Relaxed structures from a DFT study of C substituting for Si at the coincidence interface of tetragonal WSi2(110) with Si-terminated 3C-SiC(111)

They can include metastable forms and reference structures, such as a clean host or a free molecule. Learned potentials proposed many of the starting structures, and made any amorphous part.

A periodic cell (C37Si83W24), relaxed in r2SCAN with the first 30 atoms held:
144
Lattice="9.0288 0 0 4.4595 7.8506 0 -0.4558 -0.2653 24.1476" pbc="T T T"
Si -0.055 -0.036 20.827
Si 7.448 2.585 20.827
Si 1.467 2.605 20.884
Si 4.468 2.589 20.877
Si 2.936 5.221 20.877
Si 5.922 5.197 20.877
Si 2.953 -0.04 21.004
Si 5.972 -0.029 20.993
Si 8.93 5.203 21.004
C 8.975 1.719 21.373
C 4.418 4.322 21.438
C 2.96 1.753 21.627
C 5.986 1.76 21.574
C 7.391 4.273 21.568
C 10.493 4.323 21.627
C 5.844 6.931 21.568
C 8.92 6.942 21.581
C 11.993 6.951 21.574
Si 8.912 1.683 23.246
Si 4.374 4.296 23.319
Si 4.36 1.635 23.593
W 6.633 2.965 23.634
Si 11.082 5.598 23.593
W 4.332 6.918 23.634
Si 2.108 0.339 23.692
Si 6.671 0.378 23.738
W 2.113 2.98 23.669
Si 8.842 4.28 23.692
Si 6.616 5.601 23.697
W 8.863 6.909 23.809
Si 1.461 2.537 1.695
Si 5.968 2.546 1.728
Si 3.685 3.829 1.699
Si 8.207 3.808 1.749
Si 3.697 6.444 1.726
W 3.715 1.219 1.809
W 8.233 1.218 1.818
W 5.94 5.14 1.789
W 10.457 5.149 1.806
Si 8.192 6.45 1.809
Si 5.901 7.766 1.751
Si 10.45 7.764 1.814
Si 2.605 0.51 4.033
Si 7.131 0.516 4.032
Si 4.842 1.812 4.038
Si 9.361 1.814 4.046
W 2.579 3.124 4.044
W 7.095 3.127 4.046
Si 4.83 4.435 4.025
Si 9.355 4.436 4.036
Si 7.062 5.732 4.03
Si 11.586 5.735 4.041
W 4.808 7.048 4.05
W 9.325 7.05 4.065
W 3.728 1.108 6.304
W 8.244 1.106 6.306
Si 1.475 2.414 6.326
Si 5.985 2.416 6.308
Si 3.696 3.714 6.315
Si 8.231 3.72 6.309
W 5.959 5.022 6.292
W 10.485 5.016 6.313
Si 3.694 6.34 6.325
Si 8.219 6.34 6.324
Si 5.933 7.642 6.316
Si 10.459 7.637 6.31
W 7.126 3.009 8.544
W 4.816 6.941 8.543
W 9.327 6.92 8.51
Si 2.628 0.396 8.609
Si 7.119 0.375 8.607
Si 4.881 1.67 8.579
Si 9.366 1.698 8.633
W 2.598 2.992 8.601
Si 4.827 4.322 8.556
Si 9.373 4.326 8.625
Si 7.112 5.636 8.56
Si 11.564 5.634 8.706
Si 5.98 2.412 10.711
W 5.994 4.99 10.669
W 8.214 0.941 10.8
W 3.841 0.988 10.821
Si 8.292 6.259 10.831
Si 5.973 7.551 10.789
Si 3.781 3.61 10.875
Si 8.195 3.614 10.901
Si 3.73 6.223 10.892
Si 1.495 2.267 10.953
W 10.514 4.811 10.958
C 6.1 0.667 11.431
Si -0.062 0.13 13.238
Si 5.963 5.323 13.183
Si 3.059 0.155 13.25
Si 6.019 0.162 13.253
Si 4.408 2.698 13.316
Si 7.522 2.762 13.317
Si 9.055 5.367 13.306
Si 11.897 5.352 13.297
Si 1.475 2.755 13.41
C 5.958 7.099 13.837
C 5.983 1.903 13.926
C 4.428 4.473 13.883
C 7.503 4.507 13.927
C 11.946 7.098 13.944
C 2.951 1.853 14.034
C 8.996 1.861 13.979
C 9 7.113 13.952
C 10.48 4.467 14.087
Si 5.973 1.839 15.834
Si 4.443 4.437 15.794
Si 7.48 4.455 15.828
Si 5.949 7.062 15.776
Si 8.966 7.063 15.841
Si 11.948 7.055 15.827
Si 2.964 1.822 15.894
Si 8.989 1.825 15.871
Si 10.476 4.443 15.933
C 5.958 3.578 16.446
C 4.442 6.174 16.426
C 1.463 0.93 16.489
C 4.483 0.942 16.502
C 7.471 0.942 16.465
C 2.968 3.563 16.51
C 8.964 3.561 16.515
C 7.454 6.192 16.473
C 10.455 6.19 16.529
Si 5.953 3.524 18.337
Si 4.434 6.133 18.326
Si 1.461 0.896 18.374
Si 4.471 0.887 18.402
Si 7.466 0.896 18.354
Si 2.959 3.522 18.376
Si 8.963 3.521 18.389
Si 7.447 6.144 18.389
Si 10.438 6.146 18.415
C -0.051 0.012 18.954
C 1.46 2.645 19.002
C 4.46 2.628 19
C 7.45 2.636 18.961
C 2.925 5.264 19
C 5.939 5.258 18.987
C 2.953 0.026 19.067
C 5.983 0.028 19.07
C 8.943 5.242 19.071

A periodic cell (C37Si83W24), relaxed in r2SCAN with the first 30 atoms held:
144
Lattice="9.0288 0 0 4.4595 7.8506 0 -0.4558 -0.2653 24.1476" pbc="T T T"
Si -0.055 -0.036 20.827
Si 7.448 2.585 20.827
Si 1.467 2.605 20.884
Si 4.468 2.589 20.877
Si 2.936 5.221 20.877
Si 5.922 5.197 20.877
Si 2.953 -0.04 21.004
Si 5.972 -0.029 20.993
Si 8.93 5.203 21.004
C 8.975 1.719 21.373
C 4.418 4.322 21.438
C 2.96 1.753 21.627
C 5.986 1.76 21.574
C 7.391 4.273 21.568
C 10.493 4.323 21.627
C 5.844 6.931 21.568
C 8.92 6.942 21.581
C 11.993 6.951 21.574
Si 8.912 1.683 23.246
Si 4.374 4.296 23.319
Si 4.36 1.635 23.593
W 6.633 2.965 23.634
Si 11.082 5.598 23.593
W 4.332 6.918 23.634
Si 2.108 0.339 23.692
Si 6.671 0.378 23.738
W 2.113 2.98 23.669
Si 8.842 4.28 23.692
Si 6.616 5.601 23.697
W 8.863 6.909 23.809
Si 1.455 2.598 1.703
Si 5.957 2.609 1.731
Si 3.676 3.891 1.699
Si 8.195 3.87 1.749
Si 3.689 6.507 1.731
Si 5.891 7.83 1.748
W 3.709 1.28 1.81
W 8.224 1.283 1.821
W 5.932 5.204 1.796
W 10.451 5.209 1.81
Si 8.183 6.514 1.813
Si 10.44 7.827 1.811
Si 2.587 0.637 4.032
Si 7.113 0.637 4.034
Si 4.821 1.937 4.042
Si 9.344 1.935 4.046
Si 4.812 4.553 4.041
Si 9.337 4.553 4.032
Si 7.048 5.854 4.023
Si 11.571 5.853 4.042
W 2.567 3.246 4.061
W 7.074 3.252 4.058
W 4.798 7.161 4.058
W 9.31 7.17 4.071
Si 1.45 -0.025 6.309
Si 5.976 -0.025 6.332
W 3.701 1.278 6.307
W 8.222 1.282 6.312
Si 1.446 2.594 6.321
Si 5.954 2.585 6.309
Si 8.199 3.891 6.309
W 10.444 5.205 6.307
Si 3.665 6.518 6.31
Si 8.203 6.527 6.303
Si 3.681 3.894 6.409
W 5.917 5.196 6.366
W 7.044 3.279 8.523
C 5.346 4.864 8.48
Si 7.161 5.92 8.525
W 4.807 7.123 8.523
Si 2.582 0.64 8.604
Si 7.114 0.638 8.632
Si 9.348 1.938 8.634
Si 4.803 1.977 8.605
W 2.492 3.203 8.59
Si 9.337 4.547 8.604
Si 11.596 5.818 8.605
W 9.346 7.192 8.569
W 5.918 5.196 10.538
Si 1.45 -0.046 10.812
W 3.705 1.262 10.825
W 8.211 1.277 10.787
Si 5.952 2.611 10.818
Si 3.66 3.882 10.787
Si 8.182 3.902 10.812
W 10.433 5.216 10.825
Si 3.686 6.504 10.817
Si 8.164 6.504 10.837
Si 5.974 -0.026 11.015
Si 1.437 2.589 11.098
Si 5.937 5.207 13.134
Si 4.398 2.511 13.25
Si 2.833 5.2 13.25
Si -0.078 0.018 13.266
Si 3.026 0.049 13.279
Si 7.483 2.539 13.265
Si 9.044 5.223 13.279
Si 5.975 -0.027 13.359
Si 1.45 2.595 13.449
C 4.413 4.319 13.809
C 7.472 4.334 13.838
C 5.937 6.972 13.838
C 5.953 1.724 13.947
C 11.945 6.941 13.947
C 8.968 1.716 14.029
C 8.938 6.953 13.981
C 2.944 1.723 14.072
C 10.458 4.325 14.073
Si 5.955 1.718 15.835
Si 4.429 4.329 15.751
Si 7.461 4.337 15.781
Si 11.941 6.944 15.835
Si 5.934 6.961 15.782
Si 2.958 1.718 15.915
Si 8.967 1.715 15.895
Si 10.461 4.339 15.915
Si 8.935 6.951 15.859
C 5.942 3.474 16.421
C 4.433 6.066 16.421
C 1.452 0.831 16.505
C 4.469 0.834 16.524
C 7.454 0.834 16.483
C 2.958 3.473 16.503
C 8.947 3.467 16.505
C 7.431 6.075 16.467
C 10.439 6.089 16.524
Si 5.944 3.466 18.323
Si 4.427 6.072 18.323
Si 1.454 0.838 18.381
Si 4.463 0.827 18.412
Si 7.455 0.835 18.362
Si 2.953 3.469 18.369
Si 8.953 3.466 18.38
Si 7.435 6.078 18.385
Si 10.43 6.088 18.412
C -0.058 -0.042 18.959
C 1.454 2.597 18.999
C 4.453 2.578 19
C 7.441 2.586 18.959
C 2.918 5.214 19
C 5.93 5.202 18.987
C 2.945 -0.03 19.071
C 5.976 -0.026 19.079
C 8.935 5.191 19.071

A periodic cell (C37Si83W24), relaxed in r2SCAN with the first 30 atoms held:
144
Lattice="9.0288 0 0 4.4595 7.8506 0 -0.4558 -0.2653 24.1476" pbc="T T T"
Si -0.055 -0.036 20.827
Si 7.448 2.585 20.827
Si 1.467 2.605 20.884
Si 4.468 2.589 20.877
Si 2.936 5.221 20.877
Si 5.922 5.197 20.877
Si 2.953 -0.04 21.004
Si 5.972 -0.029 20.993
Si 8.93 5.203 21.004
C 8.975 1.719 21.373
C 4.418 4.322 21.438
C 2.96 1.753 21.627
C 5.986 1.76 21.574
C 7.391 4.273 21.568
C 10.493 4.323 21.627
C 5.844 6.931 21.568
C 8.92 6.942 21.581
C 11.993 6.951 21.574
Si 8.912 1.683 23.246
Si 4.374 4.296 23.319
Si 4.36 1.635 23.593
W 6.633 2.965 23.634
Si 11.082 5.598 23.593
W 4.332 6.918 23.634
Si 2.108 0.339 23.692
Si 6.671 0.378 23.738
W 2.113 2.98 23.669
Si 8.842 4.28 23.692
Si 6.616 5.601 23.697
W 8.863 6.909 23.809
Si 1.487 2.591 1.697
Si 5.992 2.602 1.726
Si 3.711 3.884 1.687
Si 8.231 3.864 1.744
Si 3.723 6.501 1.724
Si 5.927 7.824 1.745
W 3.745 1.275 1.802
W 8.263 1.277 1.806
W 5.97 5.199 1.787
W 10.486 5.204 1.8
Si 8.218 6.506 1.813
Si 10.474 7.821 1.807
Si 2.657 0.622 4.027
Si 7.182 0.625 4.03
Si 4.891 1.92 4.029
Si 9.411 1.923 4.033
W 2.633 3.232 4.037
W 7.145 3.234 4.036
Si 4.882 4.543 4.019
Si 9.403 4.541 4.024
Si 7.114 5.842 4.021
Si 11.64 5.845 4.019
W 4.862 7.159 4.04
W 9.379 7.159 4.061
Si 1.555 -0.043 6.296
Si 6.07 -0.045 6.316
W 3.805 1.26 6.304
W 8.315 1.275 6.295
Si 1.544 2.57 6.313
Si 6.058 2.576 6.296
Si 3.777 3.875 6.293
Si 8.299 3.878 6.294
W 6.039 5.181 6.279
W 10.552 5.19 6.286
Si 3.775 6.506 6.313
Si 8.289 6.503 6.311
W 7.222 3.23 8.542
Si 9.477 4.543 8.537
Si 7.179 5.874 8.547
W 4.905 7.131 8.483
Si 7.24 0.608 8.623
Si 4.959 1.912 8.584
Si 9.492 1.859 8.645
W 2.688 3.211 8.552
Si 4.937 4.532 8.554
Si 11.723 5.845 8.597
W 9.45 7.152 8.567
Si 2.684 0.616 8.655
Si 8.479 3.71 10.683
W 6.137 5.116 10.701
Si 7.983 6.825 10.708
W 8.289 1.275 10.828
W 3.911 1.37 10.825
Si 3.821 3.916 10.79
W 10.677 5.183 10.753
Si 4.003 6.534 10.838
Si 6.104 -0.069 10.931
Si 6.128 2.58 10.858
Si 1.616 2.482 10.962
C 8.497 5.278 11.598
Si -0.164 0.003 13.242
Si 2.939 0.059 13.249
Si 4.311 2.505 13.24
Si 5.825 5.175 13.219
Si 11.767 5.215 13.239
Si 5.889 -0.054 13.344
Si 7.39 2.531 13.314
Si 8.764 5.21 13.419
Si 1.34 2.6 13.454
C 4.289 4.307 13.84
C 5.86 6.975 13.828
C 2.837 1.734 14.046
C 5.857 1.699 13.951
C 8.886 1.707 14.035
C 7.304 4.282 13.999
C 10.303 4.35 14.009
C 11.865 6.94 13.963
C 8.836 6.964 13.988
Si 5.881 1.711 15.846
Si 4.347 4.323 15.765
Si 11.877 6.945 15.837
Si 5.872 6.96 15.782
Si 2.875 1.722 15.902
Si 8.9 1.712 15.906
Si 7.355 4.312 15.864
Si 10.369 4.345 15.892
Si 8.862 6.957 15.87
C 4.372 6.064 16.422
C 1.387 0.828 16.507
C 4.39 0.838 16.521
C 7.388 0.832 16.489
C 2.868 3.476 16.488
C 5.844 3.454 16.468
C 8.878 3.462 16.521
C 7.364 6.073 16.486
C 10.372 6.09 16.517
Si 5.891 3.456 18.347
Si 4.39 6.071 18.324
Si 1.415 0.835 18.384
Si 4.417 0.827 18.414
Si 7.416 0.833 18.366
Si 2.904 3.469 18.364
Si 8.916 3.462 18.391
Si 7.395 6.079 18.395
Si 10.39 6.085 18.41
C -0.093 -0.044 18.96
C 1.418 2.593 19.001
C 4.404 2.574 19.006
C 7.404 2.583 18.965
C 2.883 5.213 18.997
C 5.894 5.199 18.991
C 2.908 -0.032 19.076
C 5.938 -0.027 19.074
C 8.901 5.189 19.073

A periodic cell (C37Si83W24), relaxed in r2SCAN with the first 30 atoms held:
144
Lattice="9.0288 0 0 4.4595 7.8506 0 -0.4558 -0.2653 24.1476" pbc="T T T"
Si -0.055 -0.036 20.827
Si 7.448 2.585 20.827
Si 1.467 2.605 20.884
Si 4.468 2.589 20.877
Si 2.936 5.221 20.877
Si 5.922 5.197 20.877
Si 2.953 -0.04 21.004
Si 5.972 -0.029 20.993
Si 8.93 5.203 21.004
C 8.975 1.719 21.373
C 4.418 4.322 21.438
C 2.96 1.753 21.627
C 5.986 1.76 21.574
C 7.391 4.273 21.568
C 10.493 4.323 21.627
C 5.844 6.931 21.568
C 8.92 6.942 21.581
C 11.993 6.951 21.574
Si 8.912 1.683 23.246
Si 4.374 4.296 23.319
Si 4.36 1.635 23.593
W 6.633 2.965 23.634
Si 11.082 5.598 23.593
W 4.332 6.918 23.634
Si 2.108 0.339 23.692
Si 6.671 0.378 23.738
W 2.113 2.98 23.669
Si 8.842 4.28 23.692
Si 6.616 5.601 23.697
W 8.863 6.909 23.809
Si 1.443 2.556 1.692
Si 5.949 2.567 1.725
Si 3.667 3.85 1.699
Si 8.189 3.829 1.748
Si 3.679 6.465 1.724
Si 5.882 7.788 1.75
W 3.697 1.238 1.805
W 8.213 1.238 1.817
W 5.921 5.162 1.787
W 10.439 5.169 1.804
Si 8.173 6.471 1.809
Si 10.431 7.785 1.814
Si 2.568 0.551 4.025
Si 7.093 0.554 4.03
Si 4.805 1.853 4.033
Si 9.325 1.854 4.044
W 2.545 3.163 4.037
W 7.058 3.166 4.04
Si 4.796 4.475 4.021
Si 9.32 4.476 4.03
Si 7.026 5.771 4.032
Si 11.552 5.775 4.038
W 4.774 7.086 4.047
W 9.289 7.089 4.066
W 3.679 1.161 6.298
W 8.191 1.165 6.293
Si 1.421 2.477 6.327
Si 5.931 2.474 6.296
Si 3.65 3.778 6.301
Si 8.177 3.779 6.292
W 5.906 5.08 6.301
W 10.425 5.091 6.305
Si 3.645 6.394 6.322
Si 8.165 6.404 6.323
Si 5.879 7.7 6.313
Si 10.403 7.696 6.323
W 2.494 3.073 8.528
W 7.053 3.084 8.53
W 4.76 7.003 8.548
Si 7.088 0.446 8.607
Si 2.557 0.475 8.608
Si 4.768 1.78 8.556
Si 9.319 1.778 8.592
Si 4.722 4.384 8.592
Si 9.297 4.413 8.591
Si 7.014 5.701 8.579
W 9.277 7.019 8.576
Si 11.536 5.662 8.679
Si 6.079 2.298 10.659
W 5.877 4.981 10.72
W 8.25 1.075 10.774
W 3.712 1.194 10.83
Si 8.148 3.704 10.847
Si 8.12 6.302 10.83
Si 5.887 7.623 10.791
Si 1.444 2.493 10.885
W 10.287 5.086 10.896
Si 3.623 6.239 10.882
Si 10.433 7.639 11.004
C 4.617 3.019 11.455
Si -0.028 0.126 13.224
Si 5.997 5.313 13.22
Si 3.088 0.11 13.28
Si 7.559 2.643 13.279
Si 1.548 2.727 13.349
Si 4.53 2.775 13.314
Si 2.95 5.344 13.319
Si 9.074 5.312 13.3
Si 5.992 0.068 13.357
C 6.019 1.832 13.93
C 7.53 4.421 13.895
C 5.989 7.087 13.853
C 3.053 1.848 13.968
C 9.075 1.838 13.968
C 10.538 4.436 14.042
C 4.479 4.489 13.962
C 8.981 7.033 14.01
C 11.993 7.078 13.96
Si 6.008 1.797 15.833
Si 4.478 4.43 15.831
Si 7.506 4.408 15.813
Si 5.978 7.041 15.792
Si 11.987 7.032 15.848
Si 3.019 1.801 15.865
Si 9.038 1.804 15.86
Si 10.515 4.417 15.905
Si 8.975 7.019 15.871
C 5.987 3.541 16.449
C 1.513 0.916 16.477
C 4.514 0.908 16.506
C 7.515 0.923 16.465
C 2.999 3.538 16.504
C 9.002 3.54 16.5
C 7.467 6.146 16.482
C 4.474 6.163 16.458
C 10.484 6.16 16.523
Si 5.971 3.505 18.339
Si 4.453 6.125 18.343
Si 1.486 0.886 18.37
Si 4.488 0.872 18.404
Si 7.489 0.885 18.354
Si 2.975 3.506 18.373
Si 8.984 3.508 18.381
Si 7.459 6.12 18.394
Si 10.456 6.128 18.413
C -0.029 0.006 18.956
C 1.477 2.633 19
C 4.474 2.614 19
C 7.47 2.625 18.959
C 5.952 5.24 18.993
C 2.941 5.25 19
C 2.969 0.009 19.064
C 6.002 0.014 19.066
C 8.958 5.228 19.069

A slab (C37Si83W24, net moment 8.7 μB), relaxed in r2SCAN with the first 30 atoms held:
144
Lattice="9.0288 0 0 4.4595 7.8506 0 0 0 34.72" pbc="T T F"
Si 7.448 2.585 14.011
Si 13.433 7.814 14.011
Si 4.469 2.589 14.061
Si 10.497 2.604 14.068
Si 5.922 5.197 14.061
Si 11.966 5.221 14.061
Si 8.931 5.202 14.188
Si 7.412 7.81 14.188
Si 10.431 7.822 14.177
C 8.975 1.719 14.557
C 4.418 4.321 14.622
C 2.96 1.752 14.811
C 5.986 1.759 14.758
C 7.391 4.272 14.752
C 10.493 4.323 14.811
C 5.844 6.931 14.752
C 8.92 6.942 14.765
C 11.994 6.95 14.758
Si 8.912 1.682 16.43
Si 4.374 4.296 16.503
Si 4.36 1.635 16.777
W 6.633 2.964 16.818
Si 11.082 5.598 16.777
W 4.332 6.918 16.818
Si 2.108 0.339 16.876
Si 6.671 0.378 16.922
W 2.113 2.98 16.853
Si 8.843 4.28 16.876
Si 6.616 5.601 16.881
W 8.863 6.908 16.993
Si 4.46 2.591 6.5
Si 7.47 2.596 6.519
Si 10.482 2.596 6.518
Si 5.953 5.215 6.507
Si 8.958 5.214 6.513
Si 11.963 5.213 6.5
Si 7.436 7.828 6.513
Si 10.44 7.827 6.509
Si 13.454 7.827 6.519
C 2.962 1.72 7.138
C 5.965 1.719 7.133
C 8.979 1.721 7.139
C 4.445 4.337 7.112
C 7.456 4.34 7.141
C 10.465 4.34 7.138
C 5.935 6.954 7.141
C 8.941 6.954 7.145
C 11.948 6.952 7.133
Si 2.961 1.717 9.036
Si 5.96 1.715 9.031
Si 8.976 1.719 9.037
Si 4.443 4.336 9.01
Si 7.455 4.34 9.039
Si 10.463 4.34 9.036
Si 11.943 6.949 9.031
Si 5.934 6.952 9.039
Si 8.938 6.952 9.043
C 5.944 3.463 9.648
C 4.426 6.072 9.648
C 1.459 0.846 9.667
C 4.463 0.838 9.685
C 7.467 0.841 9.655
C 2.947 3.465 9.654
C 8.964 3.465 9.667
C 7.441 6.081 9.689
C 10.44 6.08 9.685
Si 7.463 0.839 11.543
Si 2.946 3.465 11.542
Si 5.946 3.46 11.534
Si 4.424 6.075 11.534
Si 1.458 0.847 11.559
Si 4.459 0.829 11.589
Si 8.964 3.464 11.559
Si 7.442 6.081 11.593
Si 10.431 6.082 11.589
C 7.451 2.586 12.139
C 13.436 7.815 12.139
C 4.448 2.577 12.179
C 10.484 2.597 12.177
C 5.932 5.203 12.176
C 11.945 5.209 12.179
C 10.436 7.824 12.243
C 8.94 5.187 12.251
C 7.405 7.826 12.251
Si 10.025 2.33 19.025
Si 3.219 3.624 19.024
W 3.251 1.012 19.137
W 7.767 1.015 19.145
Si 5.5 2.341 19.058
Si 7.738 3.604 19.079
W 5.476 4.937 19.12
W 9.993 4.941 19.137
Si 7.725 6.246 19.144
Si 12.26 6.24 19.058
Si 5.434 7.562 19.079
Si 9.981 7.559 19.142
Si 2.13 0.363 21.36
Si 6.654 0.368 21.356
Si 4.366 1.665 21.363
Si 8.887 1.667 21.365
W 2.108 2.977 21.378
W 6.618 2.977 21.382
Si 4.359 4.287 21.355
Si 8.875 4.287 21.36
Si 6.585 5.583 21.363
Si 11.111 5.588 21.363
W 4.336 6.898 21.382
W 8.849 6.9 21.403
W 3.247 1.013 23.643
W 7.768 1.016 23.629
Si 5.497 2.326 23.636
Si 10.017 2.325 23.635
Si 3.226 3.627 23.636
Si 7.741 3.629 23.64
W 5.478 4.938 23.648
W 9.992 4.937 23.643
Si 12.245 6.244 23.636
Si 5.458 7.552 23.64
Si 9.975 7.555 23.644
Si 7.722 6.244 23.654
Si 2.121 0.338 25.944
Si 6.66 0.371 25.9
Si 4.371 1.662 25.922
Si 8.898 1.673 25.901
W 2.102 2.973 25.898
W 6.617 2.961 25.88
Si 4.343 4.277 25.928
Si 8.849 4.291 25.944
Si 11.112 5.593 25.922
W 4.322 6.905 25.88
W 8.853 6.902 25.878
Si 6.576 5.577 25.968
W 7.836 1.055 28.045
W 3.329 0.847 28.051
W 5.394 4.889 28.076
W 9.888 5.09 28.051
Si 5.542 2.344 28.218
Si 10.097 2.371 28.237
Si 3.17 3.595 28.229
Si 12.283 6.274 28.218
C 8.617 6.765 28.218
Si 10.219 7.698 28.202
Si 7.661 3.638 28.269
Si 5.426 7.478 28.269

A slab (C37Si83W24, net moment 2.5 μB), relaxed in r2SCAN with the first 30 atoms held:
144
Lattice="9.0288 0 0 4.4595 7.8506 0 0 0 34.72" pbc="T T F"
Si 7.448 2.585 14.011
Si 13.433 7.814 14.011
Si 4.469 2.589 14.061
Si 10.497 2.604 14.068
Si 5.922 5.197 14.061
Si 11.966 5.221 14.061
Si 8.931 5.202 14.188
Si 7.412 7.81 14.188
Si 10.431 7.822 14.177
C 8.975 1.719 14.557
C 4.418 4.321 14.622
C 2.96 1.752 14.811
C 5.986 1.759 14.758
C 7.391 4.272 14.752
C 10.493 4.323 14.811
C 5.844 6.931 14.752
C 8.92 6.942 14.765
C 11.994 6.95 14.758
Si 8.912 1.682 16.43
Si 4.374 4.296 16.503
Si 4.36 1.635 16.777
W 6.633 2.964 16.818
Si 11.082 5.598 16.777
W 4.332 6.918 16.818
Si 2.108 0.339 16.876
Si 6.671 0.378 16.922
W 2.113 2.98 16.853
Si 8.843 4.28 16.876
Si 6.616 5.601 16.881
W 8.863 6.908 16.993
C 8.98 3.478 5.299
Si 7.415 7.788 6.407
Si 10.461 7.793 6.407
Si 7.666 2.714 6.455
Si 10.289 2.714 6.453
Si 8.962 5.005 6.463
Si 6.005 5.215 6.526
Si 9.001 0.005 6.582
Si 11.928 5.211 6.55
Si 4.463 2.598 6.727
C 2.902 1.743 6.92
C 6.029 1.745 6.921
C 8.943 6.884 6.972
C 4.454 4.347 7.074
C 5.939 6.956 7.141
C 11.947 6.959 7.125
C 8.981 1.688 7.262
C 7.43 4.356 7.272
C 10.504 4.36 7.269
Si 2.939 1.727 8.983
Si 5.984 1.726 8.98
Si 4.446 4.339 9.028
Si 8.938 6.922 8.951
Si 5.944 6.955 9.034
Si 11.934 6.953 9.026
Si 8.978 1.722 9.087
Si 7.455 4.347 9.095
Si 10.466 4.346 9.094
C 4.464 0.835 9.566
C 4.426 6.078 9.635
C 1.472 0.848 9.664
C 7.457 0.843 9.651
C 2.956 3.454 9.655
C 5.94 3.453 9.652
C 8.966 3.467 9.715
C 7.451 6.096 9.691
C 10.432 6.096 9.685
Si 7.454 0.842 11.545
Si 2.95 3.457 11.549
Si 5.943 3.453 11.541
Si 4.424 6.075 11.532
Si 1.469 0.85 11.562
Si 4.459 0.827 11.553
Si 8.965 3.466 11.585
Si 7.449 6.089 11.593
Si 10.424 6.09 11.588
C 7.448 2.585 12.143
C 13.436 7.819 12.124
C 4.448 2.567 12.168
C 10.487 2.595 12.181
C 5.935 5.203 12.165
C 11.943 5.209 12.167
C 7.412 7.83 12.24
C 10.43 7.829 12.231
C 8.941 5.192 12.256
Si 10.023 2.329 19.028
Si 3.218 3.623 19.025
W 3.251 1.011 19.134
W 7.765 1.014 19.143
Si 5.499 2.341 19.059
Si 7.738 3.603 19.08
W 5.476 4.937 19.117
W 9.992 4.941 19.134
Si 7.724 6.245 19.143
Si 12.259 6.239 19.06
Si 5.433 7.562 19.08
Si 9.981 7.559 19.142
Si 2.128 0.364 21.361
Si 6.653 0.367 21.362
Si 4.363 1.665 21.365
Si 8.884 1.666 21.369
W 2.105 2.975 21.37
W 6.618 2.974 21.379
Si 4.355 4.284 21.354
Si 8.875 4.284 21.361
Si 6.585 5.583 21.359
Si 11.11 5.585 21.365
W 4.333 6.899 21.379
W 8.849 6.9 21.398
W 3.248 1.005 23.632
W 7.767 1.015 23.645
Si 5.496 2.32 23.637
Si 10.013 2.323 23.634
Si 3.219 3.623 23.645
Si 7.744 3.628 23.643
W 5.477 4.937 23.622
W 9.986 4.942 23.632
Si 7.725 6.246 23.645
Si 12.239 6.246 23.637
Si 5.458 7.555 23.643
Si 9.972 7.554 23.651
W 2.127 2.987 25.836
Si 6.652 0.366 25.944
Si 4.359 1.66 25.937
W 6.612 2.978 25.871
Si 4.344 4.278 25.906
Si 6.602 5.592 25.907
Si 11.104 5.584 25.937
W 4.334 6.892 25.871
W 8.848 6.899 25.886
Si 2.106 0.389 25.961
Si 8.898 1.673 25.967
Si 8.886 4.252 25.961
W 5.455 4.924 28.016
W 3.235 0.994 28.086
W 7.773 1.018 28.079
W 9.97 4.936 28.086
Si 5.506 2.361 28.192
Si 3.177 3.599 28.188
Si 7.671 3.642 28.225
Si 7.703 6.232 28.189
Si 12.28 6.235 28.192
Si 5.434 7.485 28.225
Si 9.949 7.54 28.182
